Relaxed surfaces of AgRh6SbGe3 (P-6m2)

Miller indices refer to the conventional cell with roughly a = 7.4 Å, c = 3.6 Å. A slab's termination, or an adsorbate's site, needn't be the most stable one. Unless it was free, the lattice is the bulk crystal's, which may come from another functional.

A (10-11) slab (3 Ag, 9 Ge, 18 Rh and 3 Sb atoms), relaxed in RPBE with the first 21 atoms held:
33
Lattice="7.4967 0 0 3.7483 7.4751 0 0 0 23.6268" pbc="T T F"
Ag 7.497 3.525 6.226
Rh 3.748 4.005 6.405
Ge 7.497 0.558 6.532
Rh 2.093 1.721 6.997
Rh 5.404 1.721 6.997
Rh 5.174 6.258 7.468
Rh 9.82 6.258 7.468
Sb 7.497 7.405 7.988
Ge 2.181 3.837 8.223
Ge 5.315 3.837 8.223
Rh 7.497 4.826 8.741
Ag 7.497 1.836 9.168
Rh 3.748 2.264 9.412
Ge 3.748 6.183 9.516
Rh 5.814 7.358 10.186
Rh 9.18 7.358 10.186
Rh 2.3 4.442 10.655
Rh 5.197 4.442 10.655
Sb 7.497 5.596 11.313
Ge 2.204 2.023 11.407
Ge 5.293 2.023 11.407
Rh 7.497 3.016 12.036
Ag 3.748 7.373 12.334
Rh 3.748 0.384 12.665
Ge 3.748 4.383 12.815
Rh 5.903 5.463 13.417
Rh 9.091 5.463 13.417
Rh 2.288 2.599 13.787
Rh 5.209 2.599 13.787
Ge 2.065 0.2 14.415
Ge 5.431 0.2 14.415
Sb 7.497 3.735 14.679
Rh 7.497 1.168 15.004

A (10-11) slab with N added as an adsorbate (3 Ag, 9 Ge, 1 N, 18 Rh and 3 Sb atoms), relaxed in RPBE with the first 21 atoms held:
34
Lattice="7.4967 0 0 3.7483 7.4751 0 0 0 23.6268" pbc="T T F"
Rh 7.497 1.179 6.08
Sb 7.497 3.736 6.491
Ge 2.068 0.216 6.693
Ge 5.428 0.216 6.693
Rh 2.281 2.61 7.352
Rh 5.215 2.61 7.352
Rh 5.896 5.482 7.715
Rh 9.097 5.482 7.715
Ge 3.748 4.396 8.318
Rh 3.748 0.389 8.454
Ag 0 0 8.741
Rh 7.497 2.989 9.168
Ge 2.204 2.023 9.719
Ge 5.293 2.023 9.719
Sb 7.497 5.596 9.814
Rh 2.3 4.442 10.472
Rh 5.197 4.442 10.472
Rh 5.814 7.358 10.941
Rh 9.18 7.358 10.941
Ge 3.748 6.183 11.611
Rh 3.748 2.264 11.715
Ag 7.497 1.774 11.979
Rh 7.497 4.862 12.35
Ge 2.165 3.852 12.914
Ge 5.332 3.852 12.914
Sb 7.497 7.4 13.058
Rh 5.173 6.325 13.661
Rh 9.821 6.325 13.661
Rh 2.318 1.733 14.411
Rh 5.179 1.733 14.411
Ge 7.497 0.529 14.73
Ag 7.497 3.379 14.775
Rh 3.748 4.047 14.761
N 3.748 2.333 15.559

A (10-11) slab (3 Ag, 9 Ge, 18 Rh and 3 Sb atoms), relaxed in RPBE with the first 21 atoms held:
33
Lattice="7.4967 0 0 3.7483 7.4751 0 0 0 23.6268" pbc="T T F"
Rh 7.497 1.179 6.08
Sb 7.497 3.736 6.491
Ge 2.068 0.216 6.693
Ge 5.428 0.216 6.693
Rh 2.281 2.61 7.352
Rh 5.215 2.61 7.352
Rh 5.896 5.482 7.715
Rh 9.097 5.482 7.715
Ge 3.748 4.396 8.318
Rh 3.748 0.389 8.454
Ag 0 0 8.741
Rh 7.497 2.989 9.168
Ge 2.204 2.023 9.719
Ge 5.293 2.023 9.719
Sb 7.497 5.596 9.814
Rh 2.3 4.442 10.472
Rh 5.197 4.442 10.472
Rh 5.814 7.358 10.941
Rh 9.18 7.358 10.941
Ge 3.748 6.183 11.611
Rh 3.748 2.264 11.715
Ag 7.497 1.841 11.916
Rh 7.497 4.918 12.37
Ge 2.169 3.868 12.896
Ge 5.328 3.868 12.896
Sb 7.497 7.449 13.158
Rh 5.168 6.3 13.662
Rh 9.825 6.3 13.662
Rh 2.099 1.77 14.142
Rh 5.398 1.77 14.142
Ge 7.497 0.615 14.585
Rh 3.748 4.047 14.703
Ag 7.497 3.581 14.872

A (10-11) slab with O added as an adsorbate (3 Ag, 9 Ge, 1 O, 18 Rh and 3 Sb atoms), relaxed in RPBE with the first 21 atoms held:
34
Lattice="7.4967 0 0 3.7483 7.4751 0 0 0 23.6268" pbc="T T F"
Rh 7.497 1.179 6.08
Sb 7.497 3.736 6.491
Ge 2.068 0.216 6.693
Ge 5.428 0.216 6.693
Rh 2.281 2.61 7.352
Rh 5.215 2.61 7.352
Rh 5.896 5.482 7.715
Rh 9.097 5.482 7.715
Ge 3.748 4.396 8.318
Rh 3.748 0.389 8.454
Ag 0 0 8.741
Rh 7.497 2.989 9.168
Ge 2.204 2.023 9.719
Ge 5.293 2.023 9.719
Sb 7.497 5.596 9.814
Rh 2.3 4.442 10.472
Rh 5.197 4.442 10.472
Rh 5.814 7.358 10.941
Rh 9.18 7.358 10.941
Ge 3.748 6.183 11.611
Rh 3.748 2.264 11.715
Ag 7.497 1.777 12.017
Rh 7.497 4.869 12.355
Ge 2.16 3.856 12.904
Ge 5.337 3.856 12.903
Sb 7.497 7.394 13.076
Rh 5.156 6.312 13.671
Rh 9.838 6.312 13.671
Rh 2.256 1.742 14.345
Rh 5.242 1.742 14.345
Ge 7.497 0.616 14.648
Rh 3.749 4.039 14.726
Ag 7.497 3.513 14.837
O 3.748 2.291 15.641

A (10-11) slab with O added as an adsorbate (3 Ag, 9 Ge, 1 O, 18 Rh and 3 Sb atoms), relaxed in RPBE with the first 21 atoms held:
34
Lattice="7.4967 0 0 3.7483 7.4751 0 0 0 23.6268" pbc="T T F"
Rh 7.497 1.179 6.08
Sb 7.497 3.736 6.491
Ge 2.068 0.216 6.693
Ge 5.428 0.216 6.693
Rh 2.281 2.61 7.352
Rh 5.215 2.61 7.352
Rh 5.896 5.482 7.715
Rh 9.097 5.482 7.715
Ge 3.748 4.396 8.318
Rh 3.748 0.389 8.454
Ag 0 0 8.741
Rh 7.497 2.989 9.168
Ge 2.204 2.023 9.719
Ge 5.293 2.023 9.719
Sb 7.497 5.596 9.814
Rh 2.3 4.442 10.472
Rh 5.197 4.442 10.472
Rh 5.814 7.358 10.941
Rh 9.18 7.358 10.941
Ge 3.748 6.183 11.611
Rh 3.748 2.264 11.715
Ag 7.497 1.834 11.841
Rh 7.497 4.953 12.363
Ge 2.097 3.807 12.845
Ge 5.4 3.807 12.845
Sb 7.497 7.45 13.147
Rh 5.141 6.294 13.772
Rh 9.853 6.294 13.772
Rh 2.191 1.787 14.222
Rh 5.306 1.787 14.222
Ge 7.497 0.891 14.488
Rh 3.748 4.055 14.607
Ag 7.497 3.671 14.897
O 3.748 5.888 15.292
